Relaxed point defects in Zn2AlO2N (Cmc21)

Each is one defect in a periodic cell, named by the atoms that it adds and removes. Nearby atoms may have rearranged, and its site needn't be the most stable one. Unless it was free, the lattice is the bulk crystal's, which may come from another functional.

One O vacancy (Al12N12O23Zn24, charge +2), relaxed in r2SCAN:
71
Lattice="-9.4798 0 0 -4.7399 -8.3336 0 0 0 10.2434" pbc="T T T"
Zn -7.904 -0.928 0.035
Zn -1.552 -0.937 0.032
N -9.48 -3.851 1.847
N -6.312 -3.837 1.841
N -3.167 -3.835 1.838
O -11.083 -6.352 2.016
O -7.887 -6.357 2.019
O -4.743 -6.331 2.02
O -7.87 -0.892 2.031
O -1.601 -0.892 2.028
Al -11.063 -4.599 2.522
Al -7.896 -4.601 2.523
Al -4.738 -4.592 2.54
Zn -9.477 -1.992 2.535
Zn -12.673 -7.378 2.631
Zn -6.292 -7.379 2.63
Zn -6.577 -2.135 2.67
Zn -2.898 -2.133 2.661
Zn -9.489 -7.064 2.763
N -11.058 -4.507 4.393
N -7.895 -4.508 4.395
N -4.738 -4.497 4.406
O -9.477 -7.48 4.605
O -12.636 -7.429 4.591
O -6.319 -7.433 4.591
O -9.466 -1.997 4.561
O -6.3 -1.99 4.602
O -3.154 -1.992 4.598
Zn -11.083 -6.345 5.143
Zn -7.867 -6.346 5.145
Zn -4.738 -6.346 5.116
Al -6.313 -3.77 5.107
Al -3.162 -3.772 5.106
Al -9.477 -3.75 5.087
Zn -7.913 -0.929 5.192
Zn -1.539 -0.934 5.191
Zn -4.723 -0.974 5.264
N -6.323 -3.855 6.969
N -3.16 -3.856 6.968
N -9.479 -3.85 6.962
O -4.753 -6.347 7.144
O -7.907 -6.353 7.156
O -11.073 -6.349 7.154
O -7.908 -0.9 7.155
O -1.569 -0.905 7.154
O -4.739 -0.911 7.256
Zn -6.376 -2.019 7.635
Zn -3.105 -2.021 7.631
Zn -12.667 -7.386 7.746
Zn -6.318 -7.393 7.747
Zn -9.492 -7.344 7.734
Al -11.057 -4.594 7.655
Al -7.903 -4.598 7.657
Al -4.742 -4.601 7.656
Zn -9.478 -2.004 7.669
N -11.058 -4.495 9.532
N -7.898 -4.498 9.533
N -4.739 -4.489 9.53
O -12.642 -7.423 9.721
O -6.319 -7.429 9.723
O -9.466 -1.995 9.717
O -6.332 -1.993 9.718
O -3.132 -1.994 9.717
O -9.483 -7.427 9.764
Zn -4.732 -0.965 9.806
Zn -11.077 -6.341 10.209
Zn -7.881 -6.344 10.213
Zn -4.741 -6.339 10.223
Al -9.477 -3.748 10.206
Al -6.317 -3.749 10.199
Al -3.161 -3.749 10.197

One N vacancy (Al12N11O24Zn24, charge +3), loosely relaxed in r2SCAN:
71
Lattice="-9.4798 0 0 -4.7399 -8.3336 0 0 0 10.2434" pbc="T T T"
Zn -4.722 -0.957 0.036
N -6.314 -3.836 1.843
N -3.16 -3.837 1.84
O -11.023 -6.338 2.033
O -7.941 -6.331 2.038
O -4.745 -6.343 2.033
O -1.584 -0.95 1.991
O -7.897 -0.949 1.994
O -4.739 -0.928 2.014
Al -4.736 -4.593 2.524
Zn -3.181 -1.988 2.55
Zn -9.482 -7.451 2.637
Zn -12.645 -7.422 2.557
Zn -6.319 -7.425 2.557
Zn -6.303 -1.985 2.552
Al -11.4 -4.784 2.723
Al -7.553 -4.782 2.727
Zn -9.482 -1.548 2.822
N -4.736 -4.49 4.392
O -12.641 -7.416 4.526
O -6.314 -7.419 4.525
N -11.042 -4.491 4.463
N -7.912 -4.485 4.467
O -9.473 -7.431 4.59
O -6.31 -1.982 4.569
O -3.151 -1.986 4.567
O -9.474 -1.984 4.685
Zn -11.05 -6.403 5.145
Zn -7.896 -6.399 5.147
Zn -4.737 -6.346 5.115
Al -6.283 -3.704 5.125
Al -3.189 -3.705 5.124
Al -9.48 -3.732 5.182
Zn -7.819 -0.892 5.205
Zn -4.727 -0.943 5.188
Zn -1.65 -0.893 5.208
N -6.303 -3.836 6.971
N -3.176 -3.839 6.969
O -11.068 -6.371 7.139
O -7.906 -6.365 7.141
O -4.752 -6.345 7.142
N -9.48 -3.827 7.114
O -4.739 -0.915 7.148
O -7.863 -0.873 7.151
O -1.618 -0.873 7.154
Zn -9.48 -1.855 7.539
Al -11.131 -4.645 7.62
Al -7.827 -4.64 7.625
Al -4.739 -4.601 7.668
Zn -6.307 -1.987 7.678
Zn -3.174 -1.991 7.676
Zn -12.665 -7.374 7.771
Zn -9.486 -7.418 7.754
Zn -6.318 -7.375 7.774
N -11.084 -4.526 9.515
N -7.866 -4.523 9.52
N -4.736 -4.5 9.542
Al -9.476 -3.707 9.491
O -12.635 -7.426 9.746
O -9.475 -7.436 9.727
O -6.322 -7.421 9.748
O -9.469 -1.969 9.663
O -6.306 -2.003 9.71
O -3.144 -2.006 9.707
Zn -11.04 -6.365 10.214
Zn -7.914 -6.36 10.218
Zn -4.736 -6.346 10.222
Al -6.309 -3.741 10.2
Al -3.16 -3.743 10.196
Zn -7.874 -0.956 10.239
Zn -1.581 -0.95 10.235

One N vacancy (Al12N11O24Zn24, charge +2, atomic moments summing to 0.4 μB), relaxed in r2SCAN:
71
Lattice="-9.4798 0 0 -4.7399 -8.3336 0 0 0 10.2434" pbc="T T T"
Zn -7.866 -0.935 0.049
Zn -4.724 -0.944 0.036
Zn -1.59 -0.932 0.051
N -6.31 -3.829 1.84
N -3.166 -3.83 1.842
O -11.039 -6.328 2.03
O -7.923 -6.326 2.031
O -4.746 -6.347 2.033
O -1.563 -0.95 2.032
O -7.912 -0.946 2.031
O -4.737 -0.908 2.015
Al -4.738 -4.601 2.539
Zn -12.657 -7.42 2.602
Zn -9.481 -7.419 2.629
Zn -6.308 -7.424 2.604
Al -11.25 -4.682 2.64
Al -7.7 -4.685 2.641
Zn -6.301 -1.978 2.555
Zn -3.177 -1.979 2.556
Zn -9.476 -1.92 2.633
N -11.051 -4.491 4.443
N -7.903 -4.49 4.444
N -4.737 -4.492 4.405
O -12.641 -7.424 4.566
O -9.477 -7.426 4.589
O -6.316 -7.424 4.567
O -9.469 -2 4.616
O -6.305 -1.986 4.578
O -3.148 -1.988 4.58
Zn -11.059 -6.378 5.122
Zn -7.894 -6.378 5.124
Zn -4.737 -6.345 5.119
Al -9.478 -3.738 5.139
Al -6.295 -3.719 5.113
Al -3.179 -3.72 5.114
Zn -7.862 -0.925 5.181
Zn -4.725 -0.939 5.183
Zn -1.593 -0.924 5.182
N -9.479 -3.832 7.043
N -6.31 -3.836 6.973
N -3.17 -3.838 6.973
O -11.071 -6.355 7.142
O -7.908 -6.354 7.143
O -7.881 -0.889 7.148
O -1.598 -0.891 7.149
O -4.752 -6.344 7.151
O -4.739 -0.907 7.152
Al -11.099 -4.618 7.623
Al -7.859 -4.619 7.623
Zn -9.48 -1.912 7.584
Zn -9.491 -7.402 7.741
Al -4.74 -4.597 7.662
Zn -6.312 -1.983 7.67
Zn -3.168 -1.986 7.67
Zn -12.659 -7.385 7.753
Zn -6.325 -7.389 7.753
N -11.08 -4.511 9.525
N -7.876 -4.509 9.527
N -4.737 -4.495 9.539
O -12.636 -7.423 9.734
O -9.478 -7.425 9.719
O -6.322 -7.421 9.734
Al -9.478 -3.703 9.743
O -9.47 -1.955 9.7
O -6.311 -1.991 9.711
O -3.142 -1.993 9.71
Zn -11.05 -6.361 10.224
Zn -7.906 -6.359 10.223
Zn -4.738 -6.343 10.229
Al -6.306 -3.732 10.204
Al -3.168 -3.733 10.204

One Zn vacancy (Al12N12O24Zn23, charge -2), relaxed in r2SCAN:
71
Lattice="-9.4798 0 0 -4.7399 -8.3336 0 0 0 10.2434" pbc="T T T"
Zn -7.804 -0.957 0.028
Zn -1.662 -0.952 0.028
N -6.321 -3.848 1.835
N -3.157 -3.846 1.836
N -9.481 -3.841 1.855
O -11.087 -6.328 2.044
O -7.893 -6.326 2.039
O -4.747 -6.34 2.048
O -7.912 -0.897 2.025
O -1.565 -0.893 2.027
Zn -9.488 -7.376 2.542
Al -11.066 -4.584 2.533
Al -7.895 -4.583 2.531
Al -4.739 -4.579 2.522
Zn -9.481 -1.983 2.535
Zn -6.307 -1.983 2.469
Zn -3.172 -1.979 2.47
O -4.741 -0.912 2.509
Zn -12.641 -7.396 2.622
Zn -6.338 -7.39 2.622
N -11.056 -4.492 4.412
N -7.9 -4.493 4.41
N -4.736 -4.482 4.403
O -12.645 -7.428 4.604
O -6.312 -7.424 4.603
O -9.479 -7.345 4.586
O -9.467 -1.99 4.588
O -6.359 -2.017 4.592
O -3.097 -2.011 4.592
Zn -4.731 -0.925 4.952
Zn -11.054 -6.339 5.127
Zn -7.904 -6.339 5.129
Zn -4.737 -6.332 5.111
Al -9.478 -3.739 5.097
Al -6.324 -3.739 5.097
Al -3.15 -3.733 5.098
Zn -7.879 -0.95 5.188
Zn -1.57 -0.946 5.188
N -6.32 -3.862 6.965
N -3.16 -3.861 6.966
N -9.48 -3.844 6.975
O -4.739 -0.906 6.991
O -4.747 -6.358 7.147
O -11.066 -6.356 7.157
O -7.917 -6.356 7.158
O -7.904 -0.913 7.156
O -1.571 -0.908 7.156
Al -11.062 -4.605 7.67
Al -7.899 -4.606 7.669
Al -4.74 -4.602 7.655
Zn -9.481 -1.993 7.718
Zn -6.26 -1.978 7.693
Zn -3.221 -1.976 7.695
Zn -9.497 -7.495 7.83
Zn -12.639 -7.404 7.754
Zn -6.342 -7.397 7.752
N -11.055 -4.511 9.539
N -7.902 -4.509 9.538
N -4.738 -4.514 9.525
O -6.382 -2.049 9.641
O -3.077 -2.048 9.641
O -12.653 -7.426 9.726
O -9.477 -7.384 9.737
O -6.301 -7.422 9.724
O -9.474 -1.984 9.74
Zn -11.023 -6.373 10.221
Zn -7.93 -6.373 10.214
Zn -4.736 -6.344 10.238
Al -9.479 -3.742 10.213
Al -6.315 -3.721 10.189
Al -3.161 -3.718 10.189

One Zn vacancy (Al12N12O24Zn23, charge -1, atomic moments summing to 0.8 μB), relaxed in r2SCAN:
71
Lattice="-9.4798 0 0 -4.7399 -8.3336 0 0 0 10.2434" pbc="T T T"
Zn -7.879 -6.378 -0.001
Zn -4.735 -6.348 0.003
Zn -7.851 -0.963 0.045
Zn -1.658 -0.964 0.047
N -6.317 -3.847 1.841
N -3.157 -3.845 1.836
N -9.477 -3.849 1.856
O -11.08 -6.333 2.033
O -7.891 -6.335 2.026
O -4.745 -6.343 2.045
O -7.911 -0.902 2.027
O -1.563 -0.901 2.03
Al -11.067 -4.585 2.536
Al -7.889 -4.587 2.538
Al -4.733 -4.583 2.531
Zn -9.48 -1.988 2.545
Zn -6.303 -1.978 2.486
Zn -3.178 -1.975 2.476
O -4.741 -0.897 2.459
Zn -12.642 -7.401 2.63
Zn -9.489 -7.366 2.602
Zn -6.327 -7.401 2.63
N -11.055 -4.493 4.411
N -7.898 -4.495 4.411
N -4.736 -4.489 4.408
O -12.642 -7.429 4.606
O -9.475 -7.353 4.623
O -6.31 -7.428 4.606
O -9.465 -1.996 4.59
O -6.353 -2.017 4.595
O -3.103 -2.01 4.591
Zn -4.731 -0.934 4.96
Zn -11.061 -6.337 5.125
Zn -7.891 -6.338 5.122
Zn -4.735 -6.336 5.113
Al -9.477 -3.744 5.096
Al -6.32 -3.741 5.095
Al -3.152 -3.735 5.095
Zn -7.881 -0.95 5.186
Zn -1.569 -0.951 5.184
N -6.316 -3.857 6.969
N -3.162 -3.857 6.966
N -9.48 -3.849 6.979
O -4.747 -0.905 7.014
O -11.07 -6.357 7.162
O -7.9 -6.358 7.165
O -4.746 -6.358 7.155
O -7.903 -0.911 7.159
O -1.577 -0.914 7.156
Al -7.895 -4.604 7.645
Zn -9.483 -7.465 7.741
Zn -6.322 -7.41 7.75
Al -11.066 -4.604 7.653
Al -4.736 -4.603 7.654
Zn -9.482 -1.991 7.69
Zn -6.271 -1.978 7.672
Zn -3.213 -1.978 7.689
Zn -12.644 -7.404 7.751
N -11.058 -4.512 9.534
N -7.901 -4.517 9.535
N -4.736 -4.518 9.528
O -6.44 -2.069 9.625
O -3.084 -2.042 9.642
O -12.645 -7.43 9.733
O -6.305 -7.43 9.729
O -9.475 -7.248 9.666
O -9.48 -1.996 9.724
Zn -11.072 -6.361 10.24
Al -9.487 -3.739 10.228
Al -6.292 -3.733 10.211
Al -3.17 -3.71 10.196

One Al vacancy (Al11N12O24Zn24, charge -3), loosely relaxed in r2SCAN:
71
Lattice="-9.4798 0 0 -4.7399 -8.3336 0 0 0 10.2434" pbc="T T T"
Zn -1.555 -0.958 0.057
Zn -7.899 -0.95 0.056
Zn -4.721 -0.949 0.059
N -6.319 -3.835 1.853
N -3.167 -3.839 1.855
O -11.078 -6.346 2.05
O -4.759 -6.331 2.027
O -4.737 -0.899 2.049
O -7.918 -6.345 2.051
N -9.482 -3.846 2.118
O -7.878 -0.879 2.056
O -1.6 -0.882 2.056
Zn -9.478 -2.005 2.421
Al -11.048 -4.577 2.533
Al -7.916 -4.576 2.534
Al -4.744 -4.583 2.512
Zn -6.33 -1.994 2.537
Zn -3.148 -1.998 2.536
Zn -12.663 -7.37 2.6
Zn -9.499 -7.373 2.613
Zn -6.339 -7.371 2.598
N -11.106 -4.533 4.43
N -7.851 -4.53 4.43
N -4.738 -4.506 4.39
O -9.481 -7.45 4.593
O -12.659 -7.44 4.585
O -6.306 -7.443 4.584
O -9.466 -1.983 4.59
O -6.3 -1.991 4.581
O -3.149 -1.998 4.579
Al -9.48 -3.76 5.001
Zn -11.071 -6.363 5.114
Zn -7.89 -6.361 5.114
Zn -4.742 -6.344 5.135
Al -3.17 -3.753 5.087
Al -6.305 -3.749 5.084
Zn -7.907 -0.96 5.184
Zn -4.718 -0.959 5.194
Zn -1.546 -0.962 5.188
N -9.482 -3.877 6.894
N -6.301 -3.834 6.932
N -3.186 -3.838 6.936
O -11.079 -6.386 7.109
O -7.916 -6.386 7.11
O -7.882 -0.902 7.138
O -1.593 -0.901 7.141
O -4.753 -6.35 7.175
O -4.738 -0.911 7.162
Al -11.065 -4.608 7.649
Al -7.899 -4.607 7.649
Al -4.745 -4.582 7.687
Zn -6.339 -2.012 7.686
Zn -3.139 -2.013 7.681
Zn -12.644 -7.408 7.821
Zn -9.501 -7.382 7.759
Zn -6.351 -7.401 7.82
Zn -9.48 -2.107 7.765
N -11.235 -4.569 9.42
N -7.716 -4.573 9.418
N -4.739 -4.449 9.549
O -9.465 -1.672 9.595
O -9.487 -7.444 9.731
O -6.292 -1.972 9.721
O -3.162 -1.978 9.715
O -12.612 -7.396 9.779
O -6.361 -7.403 9.776
Zn -4.751 -6.321 10.186
Zn -10.996 -6.231 10.231
Zn -7.978 -6.23 10.23
Al -3.129 -3.752 10.201
Al -6.348 -3.748 10.199

One Al vacancy (Al11N12O24Zn24, charge -2, atomic moments summing to 0.7 μB), relaxed in r2SCAN:
71
Lattice="-9.4798 0 0 -4.7399 -8.3336 0 0 0 10.2434" pbc="T T T"
Zn -11.018 -6.273 0
Zn -7.913 -0.952 0.056
Zn -1.55 -0.956 0.061
Zn -4.732 -0.924 0.06
N -6.317 -3.834 1.861
N -3.166 -3.835 1.863
O -11.083 -6.344 2.043
O -7.906 -6.345 2.045
O -4.754 -6.335 2.037
O -4.739 -0.893 2.043
N -9.482 -3.86 2.053
O -7.881 -0.882 2.05
O -1.594 -0.885 2.053
Zn -9.477 -2.016 2.419
Al -11.045 -4.58 2.538
Al -7.917 -4.579 2.535
Al -4.742 -4.586 2.526
Zn -6.328 -1.986 2.542
Zn -3.151 -1.986 2.543
Zn -12.66 -7.379 2.618
Zn -9.497 -7.368 2.615
Zn -6.333 -7.38 2.618
N -11.098 -4.525 4.432
N -7.862 -4.522 4.431
N -4.738 -4.506 4.399
O -12.653 -7.441 4.597
O -9.481 -7.441 4.593
O -6.309 -7.441 4.598
O -9.468 -1.987 4.58
O -6.299 -1.992 4.582
O -3.151 -1.996 4.582
Al -9.479 -3.753 5.015
Zn -11.069 -6.361 5.112
Zn -7.891 -6.359 5.113
Zn -4.74 -6.348 5.129
Al -6.307 -3.747 5.084
Al -3.17 -3.749 5.087
Zn -7.906 -0.964 5.179
Zn -4.72 -0.952 5.184
Zn -1.546 -0.963 5.183
N -9.483 -3.862 6.912
N -6.305 -3.836 6.943
N -3.185 -3.836 6.945
O -11.079 -6.374 7.123
O -7.911 -6.373 7.124
O -7.883 -0.908 7.136
O -1.596 -0.904 7.14
O -4.752 -6.353 7.173
O -4.74 -0.907 7.156
Al -11.064 -4.6 7.613
Al -7.902 -4.601 7.619
Zn -9.498 -7.385 7.746
Al -4.745 -4.59 7.67
Zn -6.332 -2.002 7.676
Zn -3.15 -2.001 7.676
Zn -12.649 -7.417 7.796
Zn -6.341 -7.411 7.802
Zn -9.483 -2.069 7.751
N -11.265 -4.587 9.423
N -7.699 -4.584 9.425
N -4.738 -4.483 9.54
O -9.471 -1.714 9.604
O -9.483 -7.419 9.722
O -6.293 -1.97 9.717
O -3.172 -1.971 9.716
O -12.609 -7.398 9.759
O -6.353 -7.402 9.763
Zn -7.945 -6.27 10.242
Zn -4.743 -6.344 10.218
Al -6.326 -3.719 10.23
Al -3.156 -3.716 10.234

One interstitial O atom (Al12N12O25Zn24, charge -2), relaxed in r2SCAN:
73
Lattice="-9.4798 0 0 -4.7399 -8.3336 0 0 0 10.2434" pbc="T T T"
Al -3.158 -3.746 0
Al -9.492 -3.69 0.058
Al -6.308 -3.691 0.056
Zn -7.892 -0.916 0.134
O -7.916 -6.311 1.935
N -9.497 -3.816 1.922
N -6.308 -3.817 1.919
N -3.163 -3.834 1.875
O -11.125 -6.306 1.993
O -4.706 -6.305 1.993
O -4.734 -0.936 1.976
O -1.592 -0.937 1.972
O -7.903 -0.889 2.11
Zn -9.509 -7.382 2.421
Zn -6.327 -7.384 2.418
Al -7.902 -4.599 2.533
Al -11.072 -4.586 2.567
Al -4.734 -4.585 2.568
Zn -9.516 -1.956 2.625
Zn -6.294 -1.959 2.623
Zn -3.162 -1.978 2.571
Zn -12.659 -7.364 2.686
O -9.68 -7.433 4.33
O -6.112 -7.44 4.322
N -7.9 -4.562 4.429
N -11.066 -4.496 4.44
N -4.734 -4.496 4.441
O -9.5 -1.994 4.65
O -6.288 -2 4.644
O -3.156 -2.037 4.575
O -12.639 -7.438 4.65
Zn -7.896 -6.475 4.936
Zn -11.057 -6.347 5.116
Zn -4.743 -6.348 5.114
Al -9.475 -3.756 5.121
Al -6.326 -3.758 5.122
Al -3.16 -3.746 5.124
Zn -7.888 -0.965 5.189
Zn -4.63 -0.816 5.267
Zn -1.677 -0.818 5.277
O -7.888 -7.959 6.104
N -9.47 -3.876 6.99
N -6.334 -3.875 6.992
N -3.161 -3.895 6.999
O -11.037 -6.38 7.168
O -4.783 -6.375 7.166
O -7.901 -0.912 7.171
O -4.854 -1.068 7.299
O -1.469 -1.074 7.32
Zn -9.368 -7.481 7.618
Zn -6.45 -7.477 7.618
Zn -12.654 -7.397 7.735
Al -11.041 -4.624 7.678
Al -4.76 -4.62 7.679
Zn -9.4 -2.06 7.741
Zn -6.4 -2.057 7.739
Zn -3.163 -2.004 7.654
O -7.918 -6.222 7.842
Al -7.903 -4.511 7.782
N -11.046 -4.472 9.559
N -4.752 -4.469 9.559
O -12.643 -7.427 9.716
O -9.519 -7.441 9.738
O -6.287 -7.43 9.739
N -7.9 -4.315 9.655
O -3.151 -2.02 9.72
O -9.456 -1.961 9.783
O -6.329 -1.962 9.781
Zn -7.906 -6.294 10.01
Zn -11.057 -6.341 10.204
Zn -4.744 -6.338 10.206
Zn -4.714 -0.947 10.238
Zn -1.588 -0.939 10.232

One interstitial O atom (Al12N12O25Zn24, charge -1, atomic moments summing to 0.9 μB), loosely relaxed in r2SCAN:
73
Lattice="-9.4798 0 0 -4.7399 -8.3336 0 0 0 10.2434" pbc="T T T"
Al -9.509 -3.705 0.037
Al -6.292 -3.705 0.035
Zn -4.716 -0.97 0.027
Zn -1.587 -0.971 0.035
Zn -7.891 -0.926 0.099
O -7.913 -6.316 1.93
N -9.499 -3.82 1.897
N -6.308 -3.817 1.895
N -3.163 -3.829 1.865
O -11.116 -6.313 2.003
O -4.718 -6.311 2.005
O -1.593 -0.951 2.005
O -4.731 -0.946 1.999
O -7.902 -0.896 2.076
Zn -9.513 -7.395 2.426
Zn -6.318 -7.399 2.425
Al -7.902 -4.588 2.507
Al -11.074 -4.584 2.557
Al -4.734 -4.582 2.557
Zn -9.498 -1.967 2.615
Zn -6.306 -1.966 2.614
Zn -3.164 -1.988 2.604
Zn -12.66 -7.375 2.657
O -9.617 -7.442 4.357
O -6.187 -7.444 4.357
N -11.067 -4.489 4.43
N -7.899 -4.513 4.396
N -4.733 -4.489 4.429
O -12.642 -7.432 4.627
O -9.487 -1.991 4.638
O -6.288 -1.99 4.637
O -3.148 -1.984 4.633
Zn -7.9 -6.408 4.87
Zn -11.051 -6.35 5.101
Zn -4.752 -6.349 5.101
Al -9.479 -3.75 5.107
Al -6.319 -3.749 5.105
Al -3.16 -3.737 5.121
Zn -7.886 -0.956 5.185
Zn -4.666 -0.822 5.26
Zn -1.624 -0.825 5.259
O -7.904 -7.658 6.288
N -9.468 -3.888 6.978
N -6.338 -3.886 6.977
N -3.162 -3.903 6.989
O -11.04 -6.387 7.155
O -4.781 -6.387 7.154
O -4.825 -1.055 7.239
O -1.501 -1.057 7.24
O -7.904 -0.93 7.167
Zn -9.433 -7.478 7.69
Zn -6.382 -7.481 7.701
Zn -12.65 -7.412 7.724
Al -11.048 -4.633 7.665
Al -4.757 -4.633 7.663
Zn -9.43 -2.055 7.722
Zn -6.377 -2.053 7.719
Zn -3.165 -2.032 7.662
Al -7.902 -4.498 7.761
O -7.908 -6.234 7.995
N -11.052 -4.488 9.545
N -4.748 -4.488 9.542
N -7.901 -4.342 9.638
O -12.643 -7.432 9.703
O -3.151 -2.022 9.706
O -9.53 -7.464 9.761
O -6.275 -7.464 9.769
O -9.463 -1.978 9.757
O -6.322 -1.978 9.753
Zn -7.903 -6.329 10.085
Zn -11.066 -6.348 10.215
Zn -4.736 -6.347 10.218
Al -3.161 -3.753 10.231

One interstitial N atom (Al12N13O24Zn24, charge +1, atomic moments summing to 1.4 μB), loosely relaxed in r2SCAN:
73
Lattice="-9.4798 0 0 -4.7399 -8.3336 0 0 0 10.2434" pbc="T T T"
Zn -11.062 -6.374 0.033
Al -9.504 -3.776 0.022
Al -3.14 -3.774 0.022
Zn -7.899 -6.442 0.059
Zn -4.742 -6.445 0.057
Zn -7.931 -0.98 0.064
Zn -4.694 -0.977 0.066
Zn -1.575 -1.001 0.075
N -9.493 -3.854 1.881
N -6.32 -3.855 1.882
N -3.144 -3.852 1.882
O -7.942 -0.903 2.014
O -4.698 -0.901 2.016
O -1.579 -0.931 2.048
O -11.069 -6.355 2.058
O -7.898 -6.374 2.064
O -4.752 -6.374 2.06
Zn -6.321 -1.94 2.396
Al -7.92 -4.621 2.522
Al -4.717 -4.621 2.517
Zn -12.642 -7.408 2.638
Zn -9.493 -7.403 2.639
Al -11.057 -4.607 2.577
Zn -9.486 -2.008 2.583
Zn -3.154 -2.007 2.588
Zn -6.324 -7.428 2.656
N -11.055 -4.503 4.449
N -7.892 -4.487 4.4
N -4.728 -4.493 4.392
O -6.305 -1.849 4.384
O -12.652 -7.409 4.608
O -9.462 -7.403 4.607
O -6.317 -7.446 4.628
O -9.458 -2.013 4.622
O -3.153 -2.013 4.627
Al -6.308 -3.606 4.725
Zn -11.058 -6.358 5.116
Zn -7.873 -6.33 5.114
Zn -4.758 -6.335 5.112
Al -9.468 -3.762 5.116
Al -3.16 -3.763 5.119
Zn -7.891 -0.932 5.143
Zn -4.72 -0.925 5.145
Zn -1.561 -0.967 5.187
N -6.277 -3.206 6.577
N -9.471 -3.906 6.999
N -3.179 -3.91 7.003
O -7.961 -0.902 7.13
O -4.681 -0.886 7.131
O -4.739 -6.45 7.165
O -11.077 -6.373 7.165
O -7.925 -6.44 7.166
O -1.584 -0.988 7.162
N -6.331 -4.261 7.307
Zn -6.34 -7.486 7.747
Al -11.063 -4.631 7.679
Zn -9.484 -2.047 7.675
Zn -3.172 -2.046 7.671
Zn -12.636 -7.423 7.757
Zn -9.512 -7.41 7.761
Al -8.073 -4.789 7.811
Al -4.58 -4.799 7.807
Zn -6.319 -1.645 7.802
N -7.93 -4.574 9.63
N -4.713 -4.576 9.626
N -11.063 -4.533 9.551
O -12.625 -7.471 9.724
O -9.5 -7.469 9.728
O -6.323 -7.487 9.725
O -9.475 -2.044 9.709
O -6.313 -2.046 9.723
O -3.155 -2.043 9.706
Al -6.32 -3.808 10.241

One interstitial N atom (Al12N13O24Zn24, charge +3), loosely relaxed in r2SCAN:
73
Lattice="-9.4798 0 0 -4.7399 -8.3336 0 0 0 10.2434" pbc="T T T"
Zn -11.057 -6.386 0.01
Al -9.522 -3.743 0.036
Al -3.117 -3.744 0.036
Zn -7.9 -6.456 0.061
Zn -4.738 -6.457 0.061
Al -6.319 -3.772 0.111
Zn -1.568 -0.983 0.111
Zn -7.995 -0.923 0.082
Zn -4.612 -0.918 0.076
N -9.513 -3.846 1.885
N -3.131 -3.844 1.883
O -11.073 -6.367 2.048
O -7.986 -0.871 2.021
O -4.654 -0.868 2.015
O -7.908 -6.391 2.053
O -4.752 -6.389 2.055
N -6.32 -3.82 2.06
O -1.579 -0.934 2.071
Zn -6.319 -1.778 2.321
Al -7.99 -4.665 2.494
Al -4.65 -4.665 2.497
Al -11.063 -4.622 2.584
Zn -9.5 -2.008 2.614
Zn -3.144 -2.005 2.612
Zn -12.642 -7.395 2.693
Zn -9.505 -7.392 2.692
Zn -6.328 -7.439 2.674
Al -6.322 -3.629 4.204
N -7.934 -4.516 4.387
N -4.708 -4.511 4.391
O -6.303 -1.863 4.352
N -11.059 -4.514 4.455
O -6.319 -7.434 4.643
O -9.46 -2.02 4.64
O -3.146 -2.019 4.641
O -12.657 -7.426 4.658
O -9.465 -7.425 4.657
Zn -11.061 -6.364 5.12
Zn -7.88 -6.35 5.114
Zn -4.76 -6.347 5.116
Al -9.488 -3.761 5.124
Al -3.149 -3.76 5.125
Zn -7.877 -0.964 5.13
Zn -4.724 -0.963 5.132
Zn -1.561 -0.959 5.185
N -6.333 -3.67 6.179
N -9.476 -3.893 7.009
N -3.168 -3.897 7.01
O -7.901 -0.989 7.128
O -4.739 -0.988 7.131
O -11.071 -6.384 7.165
O -7.886 -6.379 7.183
O -4.774 -6.382 7.187
N -6.313 -4.111 7.236
O -1.58 -0.962 7.16
Zn -12.649 -7.453 7.679
Zn -9.489 -7.451 7.676
Al -11.06 -4.639 7.677
Zn -9.507 -2.032 7.688
Zn -3.136 -2.033 7.685
Zn -6.336 -7.486 7.779
Al -8.2 -4.81 7.905
Al -4.444 -4.814 7.907
Zn -6.321 -1.508 8.021
N -11.059 -4.532 9.547
O -12.632 -7.454 9.655
O -9.486 -7.45 9.65
O -6.32 -7.476 9.74
N -7.899 -4.537 9.673
N -4.739 -4.539 9.676
O -9.481 -2.028 9.709
O -3.132 -2.029 9.705
O -6.306 -2.019 9.863

One interstitial N atom (Al12N13O24Zn24, charge -1), relaxed in r2SCAN:
73
Lattice="-9.4798 0 0 -4.7399 -8.3336 0 0 0 10.2434" pbc="T T T"
Zn -4.725 -6.316 0.027
Zn -4.733 -0.918 0.025
Zn -7.841 -0.933 0.066
Zn -1.607 -0.916 0.088
N -9.461 -3.843 1.805
N -6.3 -3.83 1.811
N -3.151 -3.822 1.829
O -11.047 -6.328 2.017
O -7.896 -6.334 1.982
O -4.733 -6.333 2.047
O -7.876 -0.892 2.025
O -4.738 -0.886 2.012
O -1.601 -0.877 2.041
Al -11.043 -4.568 2.511
Al -7.88 -4.585 2.503
Al -4.727 -4.575 2.525
Zn -9.48 -1.983 2.486
Zn -12.621 -7.384 2.632
Zn -9.462 -7.371 2.624
Zn -6.334 -7.362 2.637
Zn -6.314 -1.989 2.55
Zn -3.164 -1.98 2.558
N -7.854 -4.486 4.351
N -4.712 -4.476 4.391
N -11.046 -4.442 4.358
O -9.501 -1.947 4.453
O -12.612 -7.423 4.59
O -9.458 -7.401 4.594
O -6.303 -7.407 4.601
O -6.307 -1.974 4.58
O -3.159 -1.966 4.594
Zn -11.03 -6.282 5.123
Zn -4.706 -6.331 5.107
Al -9.423 -3.711 5.093
Al -6.302 -3.732 5.085
Al -3.131 -3.727 5.077
Zn -7.889 -6.295 5.156
Zn -7.94 -0.971 5.193
Zn -4.742 -0.915 5.188
Zn -1.546 -0.937 5.172
N -9.58 -4.56 6.803
N -8.864 -3.157 6.805
N -6.21 -3.88 6.943
N -3.13 -3.848 6.96
O -11.134 -6.467 7.16
O -7.771 -6.396 7.174
O -4.7 -6.34 7.152
O -4.726 -0.902 7.16
O -1.626 -0.862 7.151
O -7.816 -0.804 7.154
Al -7.865 -4.569 7.585
Al -4.695 -4.6 7.648
Zn -6.345 -2.022 7.599
Zn -9.435 -7.346 7.673
Al -11.135 -4.73 7.671
Zn -3.163 -1.998 7.655
Zn -12.669 -7.386 7.821
Zn -6.253 -7.378 7.765
Zn -9.486 -1.72 7.81
N -11.055 -4.48 9.52
N -7.885 -4.465 9.487
N -4.715 -4.488 9.525
O -9.455 -7.408 9.681
O -6.283 -7.413 9.742
O -6.296 -1.98 9.674
O -3.148 -1.977 9.703
O -12.628 -7.404 9.788
O -9.477 -1.939 9.791
Zn -11.016 -6.331 10.235
Zn -7.88 -6.311 10.179
Al -9.461 -3.727 10.179
Al -6.306 -3.727 10.178
Al -3.149 -3.723 10.208
